Relaxed surfaces of Mn3WO6 (R-3)

Miller indices refer to the conventional cell with roughly a = 8.9 Å, c = 10.5 Å. A slab's termination, or an adsorbate's site, needn't be the most stable one. Unless it was free, the lattice is the bulk crystal's, which may come from another functional.

A (11-20) slab (12 Mn, 24 O and 4 W atoms, net moment 20 μB), relaxed in r2SCAN+U with the first 18 atoms held:
40
Lattice="6.1999 0 0 -0.3132 8.6639 0 0 0 23.628" pbc="T T F"
O 1.144 4.287 8.978
O 4.101 8.491 8.984
Mn 5.752 2.973 9.192
O 0.083 6.993 9.24
O 3.441 2.73 9.318
Mn 2.716 0.825 9.711
O 0.554 1.037 9.872
O 3.393 5.306 9.942
Mn 1.352 5.974 10.574
Mn 4.426 7.001 10.564
O 2.385 7.668 11.196
O 5.538 3.274 11.266
Mn 3.375 3.486 11.427
O 2.651 1.581 11.82
Mn 0.339 1.338 11.946
O 5.695 5.982 11.898
O 4.947 0.024 12.16
O 1.677 4.484 12.154
Mn 1.438 1.846 6.625
O 2.59 3.298 6.773
O 5.318 7.585 6.855
Mn 3.256 7.594 7.229
O 2.318 5.891 7.349
O 5.865 1.64 7.464
O 1.87 0.106 7.608
Mn 0.263 5.697 7.585
O 4.77 4.609 7.746
W 3.033 4.312 8.262
W 5.873 8.628 8.326
W -0.095 4.347 12.812
W 3.058 -0.001 12.876
O 1.01 8.363 13.392
O 4.219 4.204 13.531
Mn 5.514 7.279 13.553
O 0.226 2.672 13.675
O 3.46 7.085 13.789
Mn 2.521 5.382 13.908
O 0.46 5.39 14.283
O 3.5 1.015 14.365
Mn 4.655 2.464 14.514

A (11-20) slab (12 Mn, 24 O and 4 W atoms, net moment 20 μB), relaxed in r2SCAN+U with the first 11 atoms held:
40
Lattice="6.1999 0 0 -0.3132 8.6639 0 0 0 23.628" pbc="T T F"
Mn 1.438 1.846 6.619
O 2.59 3.298 6.768
O 5.318 7.585 6.85
Mn 3.256 7.594 7.224
O 2.318 5.891 7.344
O 5.865 1.64 7.459
O 1.87 0.106 7.602
Mn 0.263 5.697 7.579
O 4.77 4.609 7.74
W 3.033 4.312 8.257
W 5.873 8.628 8.32
O 1.154 4.258 8.971
O 4.103 8.489 9.013
Mn 5.754 2.972 9.19
O 3.49 2.726 9.296
O 0.155 7.038 9.256
Mn 2.718 0.804 9.827
O 0.584 1.032 9.844
O 3.363 5.303 9.941
Mn 1.418 5.983 10.514
Mn 4.381 7.02 10.633
O 2.445 7.679 11.218
O 5.528 3.265 11.3
Mn 3.404 3.469 11.327
O 2.628 1.571 11.883
O 5.645 5.918 11.855
Mn 0.372 1.316 11.95
O 1.713 4.46 12.103
O 4.96 0.06 12.214
W -0.05 4.336 12.797
W 2.765 8.66 12.951
O 1.026 8.339 13.412
Mn 5.543 7.231 13.543
O 4.276 4.2 13.573
O 0.27 2.674 13.679
O 3.482 7.07 13.802
Mn 2.574 5.335 13.878
O 0.517 5.422 14.238
O 3.506 1.003 14.433
Mn 4.689 2.45 14.5

A (11-20) slab with H added as an adsorbate (1 H, 12 Mn, 24 O and 4 W atoms, net moment 21 μB), relaxed in r2SCAN+U with the first 11 atoms held:
41
Lattice="6.1999 0 0 -0.3132 8.6639 0 0 0 23.628" pbc="T T F"
Mn 1.438 1.846 6.619
O 2.59 3.298 6.768
O 5.318 7.585 6.85
Mn 3.256 7.594 7.224
O 2.318 5.891 7.344
O 5.865 1.64 7.459
O 1.87 0.106 7.602
Mn 0.263 5.697 7.579
O 4.77 4.609 7.74
W 3.033 4.312 8.257
W 5.873 8.628 8.32
O 1.162 4.22 8.969
O 4.074 8.421 9.062
Mn 5.747 2.957 9.199
O 3.535 2.738 9.315
O 0.143 6.968 9.291
Mn 2.72 0.867 9.72
O 0.578 0.987 9.9
O 3.33 5.274 9.956
Mn 1.377 5.901 10.53
Mn 4.485 6.839 10.459
O 2.644 7.651 11.32
O 5.565 3.352 11.356
Mn 3.404 3.507 11.383
O 2.611 1.582 11.836
O 5.609 6.074 11.944
Mn 0.391 1.483 11.971
O 1.717 4.57 12.14
O 4.878 0.605 12.883
W -0.089 4.412 12.927
W 2.701 8.645 12.87
O 0.956 8.449 13.353
O 4.255 4.175 13.602
Mn 5.515 7.305 13.606
O 0.353 2.783 13.835
Mn 2.604 5.385 13.886
O 3.433 7.222 13.919
Mn 4.715 2.196 14.338
O 0.537 5.558 14.282
O 2.999 1.275 14.613
H 2.148 1.734 14.658

A (11-20) slab with H added as an adsorbate (1 H, 12 Mn, 24 O and 4 W atoms, net moment 21 μB), relaxed in r2SCAN+U with the first 11 atoms held:
41
Lattice="6.1999 0 0 -0.3132 8.6639 0 0 0 23.628" pbc="T T F"
Mn 1.438 1.846 6.619
O 2.59 3.298 6.768
O 5.318 7.585 6.85
Mn 3.256 7.594 7.224
O 2.318 5.891 7.344
O 5.865 1.64 7.459
O 1.87 0.106 7.602
Mn 0.263 5.697 7.579
O 4.77 4.609 7.74
W 3.033 4.312 8.257
W 5.873 8.628 8.32
O 1.153 4.263 8.957
O 4.123 8.49 9.074
Mn 5.741 3.016 9.174
O 3.489 2.753 9.322
O 0.192 7.063 9.283
O 0.671 1.062 9.779
Mn 2.773 0.831 9.873
O 3.332 5.37 9.904
Mn 1.411 5.99 10.575
Mn 4.383 6.986 10.672
O 5.522 3.193 11.301
Mn 3.426 3.518 11.386
O 2.546 7.733 11.466
Mn 0.418 1.474 11.728
O 2.621 1.576 11.932
O 5.584 5.857 11.857
O 1.766 4.56 12.113
O 5.238 0.144 12.446
W -0.002 4.27 12.864
W 3.102 0.119 13.139
Mn 5.639 7.078 13.513
O 4.14 4.094 13.557
O 0.331 2.788 13.875
Mn 2.579 5.461 13.89
O 3.535 7.215 13.935
O 1.108 8.609 13.872
H 4.004 3.218 13.968
O 0.597 5.575 14.232
Mn 5.842 1.012 14.325
O 3.861 1.263 14.367

A (11-20) slab with H added as an adsorbate (1 H, 12 Mn, 24 O and 4 W atoms, net moment 21 μB), relaxed in r2SCAN+U with the first 11 atoms held:
41
Lattice="6.1999 0 0 -0.3132 8.6639 0 0 0 23.628" pbc="T T F"
Mn 1.438 1.846 6.619
O 2.59 3.298 6.768
O 5.318 7.585 6.85
Mn 3.256 7.594 7.224
O 2.318 5.891 7.344
O 5.865 1.64 7.459
O 1.87 0.106 7.602
Mn 0.263 5.697 7.579
O 4.77 4.609 7.74
W 3.033 4.312 8.257
W 5.873 8.628 8.32
O 1.154 4.229 8.947
O 4.099 8.435 9.058
Mn 5.772 2.968 9.239
O 0.262 7.075 9.238
O 3.534 2.737 9.281
Mn 2.714 0.915 9.574
O 0.592 1.028 9.838
O 3.336 5.296 9.917
Mn 1.369 5.84 10.6
Mn 4.407 6.896 10.704
O 5.524 3.151 11.324
Mn 3.463 3.438 11.374
O 2.721 1.36 11.639
O 5.791 5.863 11.801
Mn 0.298 1.304 11.999
O 2.648 7.019 11.96
O 1.707 4.211 12.09
O 4.688 8.552 12.161
W 3.182 0.101 12.912
W -0.05 4.206 12.913
O 1.117 8.506 13.437
O 4.315 4.272 13.507
Mn 5.777 7.175 13.495
Mn 2.662 5.555 13.574
O 0.159 2.609 13.795
O 0.63 5.419 14.173
O 3.713 1.146 14.259
O 3.753 7.205 14.327
Mn 4.649 2.727 15.124
H 3.686 7.526 15.234

A (11-20) slab with H added as an adsorbate (1 H, 12 Mn, 24 O and 4 W atoms, net moment 21 μB), relaxed in r2SCAN+U with the first 11 atoms held:
41
Lattice="6.1999 0 0 -0.3132 8.6639 0 0 0 23.628" pbc="T T F"
Mn 1.438 1.846 6.619
O 2.59 3.298 6.768
O 5.318 7.585 6.85
Mn 3.256 7.594 7.224
O 2.318 5.891 7.344
O 5.865 1.64 7.459
O 1.87 0.106 7.602
Mn 0.263 5.697 7.579
O 4.77 4.609 7.74
W 3.033 4.312 8.257
W 5.873 8.628 8.32
O 1.169 4.222 8.942
O 4.101 8.479 9.011
Mn 5.745 3.003 9.23
O 3.533 2.754 9.341
O 0.184 7.036 9.266
Mn 2.734 0.846 9.854
O 0.545 1.021 9.858
O 3.349 5.338 9.917
Mn 4.419 6.932 10.521
Mn 1.456 6.093 10.608
O 2.656 7.8 11.284
O 5.557 3.317 11.413
Mn 3.368 3.521 11.407
Mn 0.312 1.456 11.898
O 2.482 1.622 11.859
O 5.685 6.132 11.898
O 1.748 4.663 12.103
O 4.867 0.586 12.807
W -0.102 4.511 12.894
W 2.919 0.1 13.044
O 0.894 8.285 13.349
O 4.25 4.119 13.621
Mn 5.368 7.356 13.553
O 0.359 2.647 13.88
Mn 2.619 5.358 13.899
O 3.376 7.212 13.905
Mn 4.631 2.171 14.308
H 1.214 2.391 14.275
O 0.576 5.372 14.362
O 2.918 1.27 14.495

A (11-20) slab with H added as an adsorbate (1 H, 12 Mn, 24 O and 4 W atoms, net moment 21 μB), relaxed in r2SCAN+U with the first 11 atoms held:
41
Lattice="6.1999 0 0 -0.3132 8.6639 0 0 0 23.628" pbc="T T F"
Mn 1.438 1.846 6.619
O 2.59 3.298 6.768
O 5.318 7.585 6.85
Mn 3.256 7.594 7.224
O 2.318 5.891 7.344
O 5.865 1.64 7.459
O 1.87 0.106 7.602
Mn 0.263 5.697 7.579
O 4.77 4.609 7.74
W 3.033 4.312 8.257
W 5.873 8.628 8.32
O 1.154 4.235 8.952
O 4.101 8.462 9.027
Mn 5.748 2.982 9.248
O 0.194 7.026 9.243
O 3.517 2.74 9.309
Mn 2.715 0.872 9.769
O 0.552 1.002 9.88
O 3.329 5.294 9.927
Mn 4.478 6.837 10.475
Mn 1.372 5.915 10.577
O 2.658 7.684 11.253
O 5.553 3.342 11.354
Mn 3.409 3.493 11.431
O 2.596 1.568 11.826
O 5.717 6.093 11.85
Mn 0.401 1.496 12.016
O 1.75 4.563 12.133
O 4.87 0.584 12.871
W -0.087 4.386 12.945
W 2.712 8.617 12.863
O 0.958 8.411 13.311
Mn 5.53 7.245 13.547
O 4.233 4.096 13.623
O 3.434 7.159 13.844
O 0.339 2.728 13.861
Mn 2.604 5.314 13.901
O 0.539 5.541 14.281
Mn 4.713 2.157 14.378
O 2.983 1.206 14.588
H 2.13 1.662 14.646

A (11-20) slab with H added as an adsorbate (1 H, 12 Mn, 24 O and 4 W atoms, net moment 19 μB), relaxed in r2SCAN+U with the first 11 atoms held:
41
Lattice="6.1999 0 0 -0.3132 8.6639 0 0 0 23.628" pbc="T T F"
Mn 1.438 1.846 6.619
O 2.59 3.298 6.768
O 5.318 7.585 6.85
Mn 3.256 7.594 7.224
O 2.318 5.891 7.344
O 5.865 1.64 7.459
O 1.87 0.106 7.602
Mn 0.263 5.697 7.579
O 4.77 4.609 7.74
W 3.033 4.312 8.257
W 5.873 8.628 8.32
O 1.167 4.204 8.98
O 4.019 8.403 9.078
Mn 5.738 2.947 9.161
O 3.53 2.734 9.318
O 0.116 6.904 9.332
Mn 2.697 0.856 9.643
O 0.556 0.99 9.914
O 3.333 5.251 9.977
Mn 4.497 6.849 10.407
Mn 1.39 5.874 10.487
O 5.545 3.349 11.356
Mn 3.374 3.487 11.354
O 2.616 7.59 11.369
O 2.594 1.563 11.85
Mn 0.351 1.458 11.944
O 5.472 6.035 12.017
O 1.654 4.556 12.148
O 4.849 0.591 12.887
W -0.135 4.43 12.903
W 2.663 8.629 12.865
O 0.918 8.451 13.363
O 4.22 4.178 13.596
Mn 5.471 7.331 13.668
O 0.305 2.819 13.822
Mn 2.571 5.406 13.877
O 3.401 7.233 13.969
Mn 4.662 2.199 14.296
O 0.497 5.566 14.276
O 2.978 1.256 14.643
H 2.127 1.71 14.704

A (11-20) slab (12 Mn, 24 O and 4 W atoms, net moment 20 μB), relaxed in r2SCAN+U with the first 11 atoms held:
40
Lattice="6.1999 0 0 -0.3132 8.6639 0 0 0 23.628" pbc="T T F"
Mn 1.438 1.846 6.619
O 2.59 3.298 6.768
O 5.318 7.585 6.85
Mn 3.256 7.594 7.224
O 2.318 5.891 7.344
O 5.865 1.64 7.459
O 1.87 0.106 7.602
Mn 0.263 5.697 7.579
O 4.77 4.609 7.74
W 3.033 4.312 8.257
W 5.873 8.628 8.32
O 1.164 4.241 8.942
O 4.106 8.48 9.013
Mn 5.751 2.998 9.2
O 3.507 2.742 9.318
O 0.176 7.035 9.266
Mn 2.74 0.825 9.869
O 0.569 1.022 9.854
O 3.331 5.318 9.939
Mn 4.398 6.938 10.545
Mn 1.44 6.08 10.593
O 5.548 3.365 11.303
O 2.625 7.773 11.276
Mn 3.376 3.523 11.361
Mn 0.392 1.467 11.913
O 2.553 1.631 11.889
O 5.622 6.062 11.89
O 1.687 4.583 12.115
O 4.933 0.548 12.705
W -0.102 4.427 12.867
W 2.985 0.103 13.069
O 0.939 8.377 13.37
O 4.258 4.202 13.517
Mn 5.457 7.329 13.567
O 0.354 2.831 13.73
O 3.418 7.167 13.847
Mn 2.569 5.373 13.88
Mn 4.76 2.163 14.232
O 0.482 5.553 14.245
O 3.166 1.147 14.565
